Relaxed structures from a DFT study of these cases:
- N on O's site with added H near the interface of amorphous HfO2 on amorphous InGaZn4O7
- N on O's site near the interface of amorphous HfO2 on amorphous InGaZn4O7

They can include metastable forms and reference structures, such as a clean host or a free molecule. Learned potentials proposed many of the starting structures, and made any amorphous part.

A periodic cell (Ga11Hf40In11NO156Zn44, charge +1), relaxed in r2SCAN:
263
Lattice="11 0 0 0 11 0 0 0 26.5684" pbc="T T T"
O 4.383 8.583 0.135
O 10.932 7.096 0.531
O 2.935 6.454 0.676
In 1.474 2.488 0.839
O 6.759 8.944 0.923
O 9.719 9.474 0.859
Zn 7.338 7.088 1.103
Zn 0.153 10.765 1.056
O 6.175 5.524 1.297
Zn 5.889 1.772 1.437
O 1.876 9.95 1.431
O 1.264 4.448 1.476
Zn 2.865 8.344 1.472
O 5.163 10.958 1.503
In 7.986 10.489 1.567
O 10.861 1.55 2.018
Zn 4.435 5.996 1.978
Zn 3.325 0.039 2.155
Zn 10.166 7.909 2.168
O 7.807 1.431 2.257
O 2.629 1.839 2.47
Zn 5.533 9.131 2.522
O 5.394 3.228 2.572
O 8.902 4.111 2.661
Zn 6.926 4.348 2.687
Ga 9.3 2.345 2.757
O 8.425 7.237 2.772
O 4.238 7.782 2.881
Zn 1.476 5.163 3.216
O 3.455 5.398 3.606
O 0.12 6.511 3.642
O 7.051 9.953 3.575
Zn 0.983 1.822 3.712
In 3.738 3.191 3.742
O 10.248 9.174 3.913
O 3.994 10.568 4.009
In 9.056 5.69 4.111
Zn 5.791 0.205 4.418
O 1.719 3.506 4.433
Zn 8.201 8.66 4.418
O 9.951 1.871 4.503
O 7.1 4.869 4.612
Ga 3.607 7.024 4.617
O 2.191 8.357 4.565
Zn 10.118 10.938 4.726
Ga 0.404 7.96 4.765
O 5.042 2.048 5.042
O 1.277 0.294 5.095
Ga 2.744 10.026 5.177
Zn 6.378 3.354 5.47
O 8.287 7.192 5.658
O 5.048 7.377 5.713
Zn 1.058 4.68 5.901
O 10.06 4.951 5.857
Zn 9.577 3.053 6.102
Zn 6.536 6.147 6.072
O 8.893 10.421 6.138
O 2.388 6.094 6.218
O 6.002 10.822 6.413
Ga 1.208 1.346 6.643
O 0.105 7.953 6.58
Zn 4.702 1.307 6.793
O 7.782 2.414 6.754
Zn 5.323 8.951 6.819
O 0.479 2.992 6.929
O 5.382 4.507 6.874
O 3.278 9.487 6.903
Ga 7.67 0.496 6.98
In 9.485 6.58 7.31
O 2.877 1.129 7.409
Zn 3.738 5.322 7.428
Zn 10.194 9.579 7.363
Zn 2.014 7.681 7.547
O 0.126 0.301 7.72
O 7.661 5.543 7.965
In 6.638 3.665 8.398
O 6.291 8.339 8.416
O 5.269 2.041 8.519
Ga 2.686 10.463 8.5
Zn 0.686 3.922 8.702
O 10.745 5.619 8.714
O 3.533 6.891 8.746
O 7.656 0.274 8.807
O 9.381 8.429 8.76
O 2.643 4.165 8.879
O 1.487 9.089 8.889
Zn 3.333 2.372 9.191
Ga 0.271 0.981 9.433
In 6.765 6.508 9.585
Zn 4.579 8.319 9.648
O 4.227 10.254 9.646
Zn 5.753 0.595 9.714
O 2.061 0.797 9.834
O 10.704 2.652 9.812
In 7.679 9.38 9.844
O 5.42 4.928 10.092
In 10.904 9.005 10.284
O 7.434 3.14 10.38
In 3.371 5.561 10.397
Ga 10.31 5.958 10.438
O 10.1 10.986 10.399
Zn 8.308 1.386 10.455
O 8.464 6.147 10.855
O 6.242 8.071 10.94
O 4.103 2.071 11.01
O 0.472 7.198 11.117
O 6.938 0.099 11.241
Zn 5.61 3.302 11.306
In 3.394 0.012 11.543
O 8.974 8.952 11.521
Zn 8.447 4.298 11.621
O 3.742 7.374 11.582
O 10.477 4.596 11.703
Zn 10.765 2.666 11.763
O 1.626 9.899 11.971
O 2.595 4.66 12.092
Zn 2.006 8.009 12.131
Zn 9.407 10.725 12.228
O 9.071 1.697 12.424
Zn 2.804 2.711 12.435
Zn 8.258 7.433 12.479
Ga 5.181 8.034 12.582
O 4.842 9.859 12.724
O 0.999 1.939 13.011
Zn 6.523 10.829 13.143
O 5.377 3.55 13.227
Zn 0.176 5.624 13.194
O 6.52 7.006 13.402
O 3.663 1.034 13.462
O 8.201 4.229 13.549
Zn 1.157 10.961 13.655
Zn 6.379 5.04 13.823
O 9.598 6.736 13.777
O 1.472 7.086 13.765
Zn 2.886 5.168 13.879
O 10.285 10.089 13.853
Ga 8.34 2.465 14.028
Zn 10.717 8.215 14.324
O 7.406 9.489 14.431
O 2.793 3.266 14.484
N 6.812 1.388 14.57
Zn 4.064 10.308 14.593
O 4.505 8.134 14.681
Hf 4.688 2.303 14.762
O 10.793 4.406 14.755
O 2.195 9.77 14.896
Hf 0.897 2.723 15.021
Hf 8.87 10.642 15.208
O 9.534 1.738 15.31
Hf 2.581 7.804 15.434
Hf 9.111 5.517 15.483
O 6.998 5.715 15.536
Hf 6.544 7.77 15.541
O 0.932 0.834 15.61
O 2.963 5.816 15.652
O 4.589 0.645 16.037
O 7.211 0.886 15.961
O 8.582 7.557 16.096
O 0.58 8.082 16.12
O 4.916 3.747 16.176
O 8.23 3.841 16.33
O 9.835 9.878 16.633
O 1.668 3.314 16.842
O 5.976 9.152 16.94
Hf 1.251 10.323 16.902
O 5.391 6.632 17.061
O 2.859 8.794 17.219
Hf 3.26 4.604 17.258
O 10.006 5.841 17.313
Hf 8.755 2.154 17.357
Hf 6.514 4.731 17.413
Hf 10.106 7.878 17.512
Hf 5.777 0.086 17.563
O 2.043 0.672 18.081
O 10.331 0.925 18.106
Hf 4.439 7.914 18.212
O 10.136 3.372 18.293
O 7.685 0.438 18.423
O 7.237 2.995 18.413
O 2.992 6.269 18.438
Hf 0.922 2.248 18.519
O 4.843 4.312 18.583
O 0.252 9.43 18.597
O 7.635 5.869 18.734
O 8.704 8.635 18.84
O 4.734 9.907 18.885
O 5.138 1.498 19.183
O 2.302 3.821 19.203
Hf 9.46 5.075 19.269
O 0.338 6.951 19.362
Hf 9.411 10.555 19.395
O 5.59 7.457 19.843
Hf 4.154 3.243 20.138
Hf 1.809 5.684 20.162
Hf 7.153 2.032 20.296
Hf 7.636 7.701 20.278
Hf 1.04 8.762 20.358
O 0.638 1.984 20.514
O 8.541 3.711 20.527
O 2.383 10.303 20.519
Hf 4.34 10.954 20.506
O 8.97 1.167 20.567
O 10.919 4.681 20.73
O 2.703 7.572 20.747
O 8.97 6.431 20.939
O 10.841 10.339 20.988
O 5.863 3.389 21.142
O 3.339 1.635 21.177
O 3.55 4.975 21.224
O 8.344 9.525 21.177
O 6.219 0.439 21.279
Hf 9.99 2.708 21.547
Hf 4.681 7.371 21.697
Hf 1.573 0.685 21.836
O 4.675 9.456 21.876
O 10.954 7.973 22.037
O 6.697 8.005 22.154
O 1.38 5.893 22.341
Hf 10.183 5.888 22.509
O 7.829 2.446 22.634
O 5.782 5.869 22.613
Hf 6.562 10.046 22.698
Hf 9.88 9.822 22.8
O 10.799 1.133 22.89
O 1.727 3.215 22.939
Hf 6.571 4.048 22.98
O 1.61 9.718 22.976
O 10.283 3.905 23.179
Hf 2.939 4.639 23.182
O 3.575 7.231 23.383
Hf 1.551 7.697 23.424
O 8.275 5.452 23.459
O 8.28 10.842 23.509
O 4.631 3.472 23.633
O 8.853 8.21 23.724
O 2.325 0.971 23.781
Hf 7.097 7.069 24.084
O 5.726 0.57 24.152
Hf 0.532 2.429 24.471
O 10.96 6.709 24.452
O 6.052 8.87 24.493
Hf 7.757 1.455 24.634
O 10.759 9.666 24.706
Hf 4.063 1.86 24.84
Zn 9.145 4.093 24.906
O 2.452 5.634 24.888
O 7.192 3.53 24.957
Hf 1.829 10.404 25.007
O 9.545 2.05 25.083
O 5.591 6.081 25.236
O 2.141 8.384 25.253
Hf 3.895 7.118 25.493
O 2.401 2.883 25.569
Hf 9.851 8.087 25.621
O 10.988 4.073 25.718
O 3.672 10.995 25.726
O 8.172 7.022 25.892
O 0.812 0.86 26.044
Hf 5.551 10.139 26.064
O 7.286 0.324 26.272
Zn 5.909 4.368 26.256
O 5.124 2.559 26.357
Hf 1.079 5.616 26.418

A periodic cell (Ga11Hf40In11NO156Zn44, charge +1), relaxed in HSE06:
263
Lattice="11 0 0 0 11 0 0 0 26.5684" pbc="T T T"
O 4.395 8.598 0.105
O 10.936 7.105 0.532
O 2.945 6.466 0.641
In 1.48 2.505 0.84
O 6.762 8.953 0.913
O 9.714 9.486 0.876
Zn 0.153 10.785 1.044
Zn 7.335 7.088 1.096
O 6.16 5.532 1.302
Zn 5.888 1.778 1.428
Zn 2.867 8.364 1.426
O 1.878 9.97 1.417
O 1.276 4.464 1.456
O 5.156 10.963 1.49
In 7.975 10.493 1.557
O 10.868 1.575 2.012
Zn 4.417 6.019 1.971
Zn 3.319 0.06 2.159
O 7.821 1.421 2.243
Zn 10.16 7.902 2.178
O 2.623 1.86 2.467
Zn 5.524 9.145 2.499
O 5.388 3.216 2.585
Ga 9.297 2.348 2.748
O 8.883 4.108 2.681
Zn 6.904 4.356 2.699
O 8.421 7.22 2.778
O 4.215 7.804 2.868
Zn 1.468 5.163 3.205
O 3.449 5.41 3.603
O 7.035 9.949 3.573
Zn 0.978 1.833 3.717
In 3.731 3.199 3.738
O 0.103 6.498 3.661
O 10.236 9.16 3.935
O 3.966 10.576 4.017
In 9.037 5.679 4.123
Zn 5.763 0.187 4.44
O 1.719 3.518 4.426
Zn 8.187 8.632 4.392
O 9.939 1.87 4.492
O 7.082 4.864 4.623
Ga 3.595 7.038 4.603
O 2.169 8.352 4.589
Zn 10.099 10.937 4.727
Ga 0.386 7.941 4.784
O 1.262 0.303 5.104
O 5.01 2.067 5.055
Ga 2.718 10.027 5.181
Zn 6.356 3.36 5.506
O 8.267 7.177 5.668
O 5.025 7.386 5.707
Zn 1.036 4.665 5.904
O 10.032 4.942 5.865
Zn 9.556 3.04 6.098
Zn 6.505 6.146 6.066
O 8.876 10.452 6.145
O 2.361 6.078 6.23
O 5.979 10.834 6.43
O 0.07 7.932 6.593
Ga 1.185 1.331 6.664
Zn 4.671 1.323 6.801
O 7.757 2.417 6.776
Zn 5.291 8.947 6.844
O 0.454 2.975 6.933
O 5.365 4.513 6.908
O 3.251 9.498 6.907
Ga 7.646 0.504 6.992
In 9.45 6.552 7.319
Zn 10.147 9.564 7.346
O 2.852 1.128 7.425
Zn 3.712 5.332 7.45
Zn 1.988 7.668 7.558
O 0.131 0.264 7.736
O 7.635 5.529 8.015
In 6.601 3.669 8.434
O 6.249 8.327 8.447
O 5.239 2.049 8.54
Ga 2.658 10.455 8.508
Zn 0.617 3.897 8.72
O 10.671 5.593 8.747
O 9.326 8.408 8.738
O 7.644 0.256 8.81
O 3.489 6.873 8.764
O 2.579 4.161 8.935
O 1.471 9.075 8.911
Zn 3.298 2.37 9.211
Ga 0.253 0.925 9.456
In 6.75 6.488 9.625
O 4.197 10.25 9.648
Zn 5.736 0.56 9.667
Zn 4.543 8.302 9.67
O 2.048 0.786 9.844
O 10.668 2.591 9.819
In 7.644 9.364 9.854
O 5.364 4.939 10.1
In 10.836 8.942 10.227
O 7.382 3.136 10.433
In 3.31 5.548 10.418
O 10.099 10.912 10.409
Zn 8.274 1.373 10.484
Ga 10.274 5.941 10.481
O 8.438 6.106 10.904
O 6.237 8.038 10.951
O 4.038 2.132 11.05
O 0.473 7.184 11.087
O 6.895 0.085 11.209
Zn 5.556 3.354 11.342
In 3.373 0.017 11.547
O 3.711 7.349 11.549
O 8.939 8.896 11.5
Zn 8.467 4.267 11.658
O 10.505 4.577 11.717
Zn 10.775 2.632 11.765
O 1.611 9.95 12.021
Zn 2.005 8.069 12.096
O 2.514 4.713 12.199
Zn 9.417 10.641 12.257
O 9.115 1.625 12.398
Zn 2.771 2.679 12.472
Zn 8.207 7.416 12.532
Ga 5.155 7.987 12.564
O 4.764 9.787 12.653
O 1.023 1.905 13.008
Zn 0.699 5.438 13.045
Zn 6.436 10.815 13.081
O 5.248 3.77 13.274
O 3.893 0.999 13.438
O 6.425 6.902 13.395
O 8.236 4.1 13.583
O 1.446 7.161 13.72
Zn 1.057 10.866 13.719
Zn 3.521 4.886 13.879
O 9.443 6.723 13.913
O 10.146 9.96 13.928
Ga 8.467 2.313 14.039
Zn 6.517 5.012 13.979
O 7.186 9.371 14.233
Zn 10.756 8.072 14.278
O 2.885 3.107 14.514
N 6.91 1.3 14.551
O 10.985 4.415 14.623
Zn 4.047 10.255 14.564
O 4.479 8.122 14.67
Hf 4.778 2.224 14.801
O 2.211 9.698 14.904
Hf 0.943 2.658 15.037
Hf 9.276 5.276 15.333
O 9.716 1.923 15.36
Hf 2.558 7.707 15.415
Hf 8.713 10.14 15.362
O 3.052 5.74 15.527
Hf 6.454 7.781 15.491
O 1.061 0.78 15.564
O 7.233 5.878 15.614
O 7.331 0.745 15.888
O 4.643 0.654 16.078
O 5.024 3.789 16.111
O 0.612 7.967 16.126
O 8.454 8.296 16.147
O 8.162 3.8 16.277
O 10.184 10.006 16.663
O 1.715 3.315 16.829
O 5.884 9.143 16.932
Hf 1.315 10.279 16.882
O 5.369 6.598 17.02
O 9.816 6.003 17.148
Hf 3.316 4.606 17.209
O 2.882 8.756 17.199
Hf 8.806 2.134 17.303
Hf 6.587 4.752 17.396
Hf 10.121 7.993 17.491
Hf 5.8 0.072 17.61
O 2.005 0.695 18.079
O 10.302 1.018 18.235
O 10.189 3.482 18.156
Hf 4.458 7.923 18.183
O 7.722 0.393 18.383
O 7.276 2.97 18.378
O 2.98 6.247 18.362
Hf 0.935 2.28 18.524
O 4.873 4.284 18.537
O 0.319 9.401 18.653
O 7.66 5.881 18.762
O 8.742 8.68 18.885
O 4.742 9.916 18.909
O 5.172 1.497 19.189
O 2.329 3.826 19.188
Hf 9.521 5.129 19.22
O 0.287 6.872 19.305
Hf 9.435 10.592 19.454
O 5.612 7.472 19.83
Hf 4.169 3.262 20.115
Hf 1.821 5.687 20.112
Hf 7.171 2.077 20.284
Hf 7.659 7.704 20.277
Hf 1.075 8.782 20.39
O 0.641 2.013 20.527
O 8.601 3.716 20.456
Hf 4.364 10.977 20.526
O 8.948 1.166 20.626
O 2.404 10.314 20.558
O 10.938 4.682 20.718
O 2.734 7.569 20.662
O 8.991 6.436 20.932
O 10.87 10.362 21.017
O 5.881 3.425 21.123
O 3.35 1.658 21.156
O 3.547 4.973 21.196
O 8.362 9.542 21.217
O 6.239 0.462 21.279
Hf 9.988 2.726 21.549
Hf 4.699 7.406 21.681
Hf 1.58 0.717 21.837
O 4.71 9.475 21.878
O 10.962 7.985 22.042
O 6.716 8.011 22.14
O 1.392 5.924 22.312
Hf 10.206 5.889 22.476
O 7.84 2.505 22.622
O 5.768 5.896 22.61
Hf 6.61 10.057 22.681
Hf 9.9 9.849 22.824
O 10.818 1.153 22.905
O 1.738 3.236 22.956
Hf 6.565 4.082 22.975
O 1.601 9.723 22.987
O 10.292 3.928 23.169
Hf 2.944 4.667 23.153
O 8.277 5.484 23.437
O 3.567 7.263 23.356
Hf 1.538 7.702 23.447
O 8.3 10.884 23.514
O 4.628 3.498 23.624
O 2.345 0.983 23.773
O 8.846 8.263 23.754
Hf 7.111 7.092 24.083
O 5.744 0.603 24.152
Hf 0.537 2.451 24.478
O 10.953 6.724 24.453
O 6.069 8.896 24.472
Hf 7.752 1.484 24.631
O 10.777 9.672 24.728
Hf 4.068 1.882 24.833
O 7.192 3.56 24.942
Zn 9.148 4.117 24.886
O 2.443 5.672 24.853
Hf 1.842 10.424 25.001
O 9.541 2.086 25.077
O 5.599 6.107 25.225
O 2.151 8.404 25.256
Hf 3.902 7.139 25.465
O 2.407 2.893 25.581
Hf 9.85 8.101 25.632
O 3.686 0.014 25.707
O 10.994 4.096 25.708
O 8.181 7.021 25.891
O 0.819 0.881 26.035
Hf 5.561 10.159 26.047
Zn 5.911 4.39 26.246
O 7.292 0.34 26.266
O 5.135 2.577 26.346
Hf 1.083 5.633 26.401

A periodic cell (Ga11Hf40In11NO156Zn44, net moment 1 μB), relaxed in HSE06:
263
Lattice="11 0 0 0 11 0 0 0 26.5684" pbc="T T T"
O 4.396 8.615 0.119
O 10.948 7.114 0.546
O 2.951 6.482 0.646
In 1.474 2.515 0.846
O 6.78 8.967 0.903
O 9.719 9.498 0.877
Zn 0.164 10.788 1.049
Zn 7.344 7.099 1.101
O 6.169 5.545 1.313
Zn 5.904 1.79 1.414
Zn 2.863 8.376 1.415
O 1.295 4.477 1.46
O 1.867 9.971 1.492
O 5.162 10.977 1.505
In 7.988 10.508 1.56
O 10.871 1.586 2.018
Zn 4.42 6.031 1.959
Zn 3.325 0.073 2.165
Zn 10.172 7.919 2.179
O 7.824 1.429 2.281
O 2.628 1.876 2.472
Zn 5.543 9.16 2.484
O 5.402 3.224 2.585
O 8.893 4.117 2.693
Zn 6.914 4.369 2.702
Ga 9.306 2.358 2.763
O 8.433 7.238 2.782
O 4.239 7.821 2.858
Zn 1.481 5.179 3.205
O 3.462 5.437 3.614
O 7.053 9.957 3.567
Zn 0.991 1.855 3.719
In 3.741 3.22 3.732
O 0.118 6.505 3.663
O 10.266 9.169 3.92
O 3.988 10.586 4.017
In 9.043 5.7 4.126
Zn 5.786 0.227 4.396
O 1.735 3.539 4.432
Zn 8.215 8.661 4.409
O 9.965 1.879 4.5
O 7.087 4.884 4.624
Ga 3.648 7.079 4.57
O 2.197 8.351 4.601
Zn 10.142 10.941 4.727
Ga 0.407 7.949 4.776
O 5.017 2.086 5.042
O 1.282 0.311 5.099
Ga 2.741 10.037 5.178
Zn 6.365 3.375 5.502
O 8.278 7.193 5.669
O 5.055 7.403 5.698
Zn 1.044 4.685 5.916
O 10.041 4.96 5.861
Zn 9.57 3.062 6.097
Zn 6.524 6.152 6.086
O 8.908 10.432 6.123
O 2.359 6.079 6.308
O 6.019 10.864 6.386
O 0.075 7.935 6.575
Ga 1.194 1.351 6.655
O 7.773 2.433 6.742
Zn 4.677 1.319 6.775
Zn 5.363 8.995 6.765
Ga 7.692 0.522 6.949
O 0.466 2.992 6.924
O 5.365 4.526 6.903
O 3.311 9.523 6.888
In 9.461 6.572 7.324
O 2.859 1.141 7.413
Zn 10.188 9.569 7.368
Zn 3.706 5.302 7.498
Zn 1.977 7.642 7.569
O 0.133 0.289 7.719
O 7.635 5.537 8.003
In 6.587 3.672 8.433
O 6.346 8.353 8.369
O 5.248 2.035 8.51
Ga 2.667 10.462 8.475
Zn 0.649 3.901 8.719
O 10.678 5.583 8.734
O 7.707 0.275 8.756
O 9.398 8.396 8.753
O 1.471 9.084 8.842
O 2.614 4.152 8.912
O 3.502 6.901 8.864
Zn 3.324 2.358 9.219
Ga 0.255 0.927 9.449
Zn 4.639 8.361 9.481
Zn 5.751 0.536 9.61
In 6.744 6.471 9.624
O 4.197 10.257 9.605
O 2.053 0.774 9.837
O 10.701 2.599 9.806
In 7.714 9.352 9.805
O 5.355 4.912 10.047
In 10.944 8.949 10.294
O 7.362 3.133 10.415
O 10.128 10.879 10.391
Zn 8.249 1.362 10.451
In 3.305 5.524 10.458
Ga 10.273 5.937 10.465
O 8.43 6.13 10.887
O 6.068 8 10.869
O 4.069 2.092 11.053
O 0.519 7.136 11.073
O 6.909 10.974 11.086
Zn 5.551 3.364 11.357
O 8.941 8.877 11.492
In 3.338 10.986 11.537
Zn 8.425 4.28 11.645
O 10.425 4.571 11.71
Zn 10.755 2.642 11.76
O 1.601 9.815 11.933
O 2.312 4.613 12.078
O 3.708 6.936 12.056
Zn 2.05 7.964 12.176
Zn 9.431 10.634 12.244
O 9.089 1.617 12.3
Zn 2.72 2.671 12.403
Zn 8.293 7.408 12.559
Ga 5.165 7.957 12.579
O 4.725 9.754 12.6
O 0.987 1.85 12.978
Zn 6.391 10.797 12.957
Zn 0.547 5.459 13.08
O 5.141 3.956 13.197
O 6.529 7.006 13.415
O 3.638 0.942 13.468
O 8.192 4.116 13.566
Zn 3.458 5.091 13.647
Zn 1.071 10.869 13.693
O 1.395 7.119 13.784
N 6.558 1.557 13.877
Ga 8.313 2.286 13.909
O 9.54 6.685 13.898
O 10.209 9.985 13.884
Zn 6.485 5.066 13.976
Zn 10.755 8.13 14.344
O 7.197 9.54 14.27
O 2.879 3.22 14.401
O 10.909 4.299 14.642
Zn 4.064 10.256 14.587
Hf 4.703 2.246 14.729
O 4.518 8.198 14.723
O 2.184 9.701 14.89
Hf 1.057 2.677 14.986
O 9.41 1.596 15.221
Hf 9.264 5.277 15.359
Hf 2.579 7.71 15.433
Hf 8.754 10.311 15.376
O 3.096 5.754 15.459
Hf 6.509 7.848 15.518
O 1.018 0.833 15.592
O 7.249 5.896 15.613
O 4.748 0.68 16.021
O 5.046 3.768 16.069
O 8.479 8.353 16.124
O 8.184 3.776 16.249
O 0.649 7.942 16.174
O 7.53 0.5 16.48
O 10.254 9.999 16.625
O 1.792 3.304 16.802
Hf 1.318 10.272 16.872
O 5.387 6.583 17.021
O 5.885 9.116 16.998
Hf 3.349 4.624 17.146
O 9.811 6.034 17.149
Hf 8.728 2.078 17.237
O 2.908 8.773 17.197
Hf 6.58 4.723 17.382
Hf 10.101 8.04 17.478
Hf 5.858 0.075 17.654
O 1.941 0.7 18.084
O 10.234 3.509 18.072
Hf 4.484 7.933 18.186
O 10.16 1.034 18.292
O 7.233 2.878 18.337
O 2.972 6.236 18.327
Hf 0.901 2.301 18.513
O 4.87 4.275 18.51
O 7.665 5.81 18.75
O 0.317 9.406 18.656
O 8.744 8.67 18.92
O 7.521 0.314 18.955
O 4.75 9.887 18.958
O 5.092 1.487 19.204
O 2.316 3.805 19.193
Hf 9.534 5.092 19.192
O 0.312 6.878 19.346
Hf 9.371 10.605 19.563
O 5.631 7.433 19.839
Hf 4.18 3.227 20.089
Hf 1.845 5.679 20.084
Hf 7.199 1.986 20.307
Hf 7.659 7.69 20.297
O 8.638 3.63 20.387
Hf 1.063 8.76 20.377
O 0.627 1.996 20.52
Hf 4.351 10.967 20.547
O 2.751 7.564 20.638
O 2.395 10.301 20.566
O 10.937 4.674 20.724
O 8.976 1.119 20.835
O 8.982 6.401 20.924
O 5.889 3.405 21.107
O 10.875 10.336 21.056
O 3.326 1.658 21.174
O 3.556 4.976 21.189
O 8.35 9.514 21.282
O 6.164 0.503 21.407
Hf 10.006 2.727 21.568
Hf 4.688 7.39 21.674
Hf 1.577 0.706 21.835
O 4.709 9.446 21.892
O 10.949 7.982 22.068
O 6.708 7.986 22.16
O 1.396 5.936 22.313
Hf 10.221 5.886 22.454
O 5.739 5.884 22.638
O 7.844 2.526 22.666
Hf 6.591 10.039 22.712
Hf 9.88 9.858 22.847
O 10.839 1.154 22.94
O 1.735 3.259 22.974
Hf 6.54 4.068 22.963
O 1.627 9.72 23.006
Hf 2.953 4.683 23.14
O 10.296 3.938 23.188
O 8.273 5.489 23.425
O 3.559 7.271 23.36
Hf 1.53 7.706 23.461
O 4.62 3.486 23.628
O 8.28 10.882 23.554
O 2.357 0.992 23.777
O 8.831 8.271 23.788
Hf 7.109 7.075 24.093
O 5.729 0.592 24.22
Hf 0.54 2.466 24.487
O 10.957 6.721 24.476
O 6.053 8.888 24.494
Hf 7.754 1.507 24.641
O 10.781 9.665 24.735
Hf 4.058 1.884 24.846
Zn 9.138 4.136 24.883
O 2.456 5.678 24.86
O 7.18 3.578 24.956
Hf 1.839 10.432 24.993
O 9.539 2.099 25.097
O 5.595 6.119 25.249
O 2.149 8.413 25.274
Hf 3.906 7.16 25.463
O 2.398 2.898 25.594
Hf 9.849 8.095 25.64
O 3.667 0.022 25.742
O 10.988 4.105 25.729
O 8.191 6.994 25.904
O 0.818 0.88 26.045
Hf 5.561 10.182 26.052
O 7.283 0.383 26.303
Zn 5.907 4.401 26.254
O 5.114 2.599 26.363
Hf 1.088 5.641 26.396
